Relaxed crystal structures

HgCrO2F4 (C2), relaxed in r2SCAN+rVV10:
{"group": "I2", "cell": {"a": 4.979, "b": 5.811, "c": 7.293, "beta": 77.71}, "sites": [["Hg", "2a", 0, 0, 0], ["Cr", "2b", 0, 0.0304, 0.5], ["O", "4c", 0.2071, 0.1989, 0.573], ["F", "4c", 0.1936, 0.7648, 0.5861], ["F", "4c", 0.7771, 0.973, 0.7244]]}

HgTeO2F4 (P-1), relaxed in r2SCAN+rVV10:
{"group": "P-1", "cell": {"a": 6.468, "b": 5.353, "c": 5.696, "alpha": 57.58, "beta": 50.73, "gamma": 51.7}, "sites": [["Hg", "1a", 0, 0, 0], ["Te", "1h", 0.5, 0.5, 0.5], ["O", "2i", 0.7321, 0.4415, 0.0985], ["F", "2i", 0.1609, 0.651, 0.4735], ["F", "2i", 0.5287, 0.0703, 0.6792]]}

HgSO4 (I41/amd), relaxed in r2SCAN+rVV10:
{"group": "I4_1/amd", "origin": 2, "cell": {"a": 7.171, "c": 5.989}, "sites": [["Hg", "4a", 0, 0.75, 0.125], ["S", "4b", 0, 0.25, 0.375], ["O", "16h", 0, 0.0852, 0.2241]]}

HgSO4 (Cmcm), relaxed in r2SCAN+rVV10:
{"group": "Cmcm", "cell": {"a": 5.371, "b": 8.033, "c": 7.41}, "sites": [["Hg", "4a", 0, 0, 0], ["S", "4c", 0, 0.3767, 0.25], ["O", "8f", 0, 0.2809, 0.082], ["O", "8g", 0.2264, 0.4876, 0.25]]}
